Relaxed surfaces of LuSeCl (Pmmn)

Miller indices refer to the conventional cell with roughly a = 4.0 Å, b = 5.6 Å, c = 8.2 Å. A slab's termination, or an adsorbate's site, needn't be the most stable one. Unless it was free, the lattice is the bulk crystal's, which may come from another functional.

A (001) slab (4 Cl, 4 Lu and 4 Se atoms), relaxed in r2SCAN+rVV10:
12
Lattice="3.9143 0 0 0 5.5088 0 0 0 28.4248" pbc="T T F"
Cl 2.936 1.377 7.61
Lu 0.979 1.377 9.319
Se 0.979 4.132 9.577
Se 2.936 1.377 11.327
Lu 2.936 4.132 11.585
Cl 0.979 4.132 13.296
Cl 2.936 1.377 15.129
Lu 0.979 1.377 16.839
Se 0.979 4.132 17.098
Se 2.936 1.377 18.848
Lu 2.936 4.132 19.105
Cl 0.979 4.132 20.815

A (001) slab (6 Cl, 6 Lu and 6 Se atoms), relaxed in r2SCAN+rVV10 with the first 8 atoms held:
18
Lattice="3.9143 0 0 0 5.5088 0 0 0 35.9289" pbc="T T F"
Cl 0.979 4.132 13.301
Cl 2.936 1.377 15.124
Lu 0.979 1.377 16.835
Se 0.979 4.132 17.087
Se 2.936 1.377 18.842
Lu 2.936 4.132 19.094
Cl 0.979 4.132 20.805
Cl 2.936 1.377 22.628
Cl 2.936 1.377 7.616
Lu 0.979 1.377 9.326
Se 0.979 4.132 9.587
Se 2.936 1.377 11.334
Lu 2.936 4.132 11.594
Lu 0.979 1.377 24.335
Se 0.979 4.132 24.595
Se 2.936 1.377 26.342
Lu 2.936 4.132 26.603
Cl 0.979 4.132 28.313
